Relaxed structures: Zn0.0625Cd0.9375Te/InSb on InSb(110)

Each layer is strained to the substrate's lattice, and an alloy is one quasirandom cell.

A superlattice of the two layers (Cd30In32Sb32Te32Zn2), relaxed in r2SCAN:
128
Lattice="9.2306 0 0 0 13.054 0 0 0 36.7735" pbc="T T T"
Te 2.309 4.842 1.139
Te 6.921 4.842 1.139
Cd 0 6.511 1.059
Cd 4.615 6.52 1.075
Te 2.201 11.466 1.127
Te 7.029 11.466 1.127
Zn 0 13.035 1.076
Cd 4.615 13.027 1.06
Te 0 1.446 3.322
Te 4.615 1.534 3.424
Cd 2.283 3.123 3.399
Cd 6.948 3.123 3.399
Te 0 8.068 3.425
Te 4.615 8.102 3.427
Cd 2.289 9.718 3.382
Cd 6.941 9.718 3.382
Te 2.3 4.783 5.696
Te 6.93 4.783 5.696
Cd 0 6.428 5.722
Cd 4.615 6.435 5.722
Te 2.306 11.341 5.695
Te 6.925 11.341 5.695
Cd 0 12.972 5.716
Cd 4.615 12.96 5.724
Te 4.615 1.55 8.012
Cd 2.281 3.145 8.006
Cd 6.949 3.145 8.006
Te 0 8.08 8.009
Te 4.615 8.112 8.011
Cd 2.292 9.735 8.017
Cd 6.939 9.735 8.017
Te 0 1.46 8.097
Te 2.309 4.816 10.281
Te 6.922 4.816 10.281
Cd 0 6.443 10.306
Cd 4.615 6.452 10.295
Te 2.201 11.44 10.278
Te 7.03 11.441 10.278
Zn 0 12.962 10.268
Cd 4.615 12.954 10.303
Te 0 1.444 12.449
Cd 2.28 3.128 12.542
Cd 6.951 3.128 12.542
Cd 2.288 9.742 12.543
Cd 6.942 9.742 12.543
Te 4.615 1.536 12.604
Te 0 8.083 12.6
Te 4.615 8.125 12.57
Te 2.305 4.78 14.841
Te 6.926 4.78 14.841
Cd 4.615 6.418 14.838
Cd 0 12.953 14.833
Cd 0 6.411 14.882
Te 2.306 11.326 14.879
Te 6.924 11.326 14.879
Cd 4.615 12.945 14.9
Te 0 1.576 17.14
Te 4.615 1.583 17.183
Cd 2.304 3.256 17.239
Cd 6.927 3.256 17.239
Te 0 8.092 17.176
Te 4.615 8.081 17.156
Cd 2.311 9.763 17.247
Cd 6.92 9.763 17.247
Sb 2.306 4.934 19.455
Sb 6.924 4.934 19.455
Sb 2.309 11.461 19.451
Sb 6.921 11.461 19.451
In 0 0.007 19.555
In 4.615 0.008 19.576
In 0 6.533 19.581
In 4.615 6.532 19.571
Sb 0 1.735 21.787
Sb 4.615 1.739 21.797
In 2.307 3.372 21.792
In 6.924 3.372 21.792
Sb 0 8.269 21.797
Sb 4.615 8.267 21.792
In 2.308 9.903 21.79
In 6.923 9.903 21.79
In 0 0.092 24.092
In 4.615 0.09 24.092
Sb 2.307 4.985 24.109
Sb 6.924 4.985 24.109
In 0 6.617 24.091
In 4.615 6.618 24.093
Sb 2.308 11.515 24.107
Sb 6.923 11.515 24.107
Sb 0 1.715 26.41
Sb 4.615 1.721 26.397
In 2.306 3.348 26.412
In 6.925 3.348 26.412
Sb 0 8.251 26.395
Sb 4.615 8.25 26.402
In 2.307 9.881 26.41
In 6.923 9.881 26.41
In 0 0.088 28.726
In 4.615 0.087 28.699
Sb 2.307 4.985 28.713
Sb 6.924 4.985 28.713
In 0 6.614 28.694
In 4.615 6.613 28.705
Sb 2.309 11.51 28.717
Sb 6.922 11.51 28.717
Sb 0 1.729 31.033
Sb 4.615 1.73 30.994
In 2.308 3.361 31.024
In 6.922 3.361 31.024
Sb 0 8.242 30.997
Sb 4.615 8.225 31.024
In 2.312 9.866 31.015
In 6.918 9.866 31.015
In 4.615 0.108 33.3
Sb 2.302 4.987 33.338
Sb 6.928 4.987 33.338
In 0 6.63 33.312
Sb 2.307 11.532 33.296
Sb 6.924 11.532 33.296
In 0 0.11 33.353
In 4.615 6.631 33.365
In 2.281 3.229 35.545
In 6.95 3.229 35.545
In 2.291 9.831 35.534
In 6.94 9.831 35.534
Sb 4.615 1.667 35.633
Sb 0 8.209 35.635
Sb 4.615 8.248 35.673
Sb 0 1.583 35.756
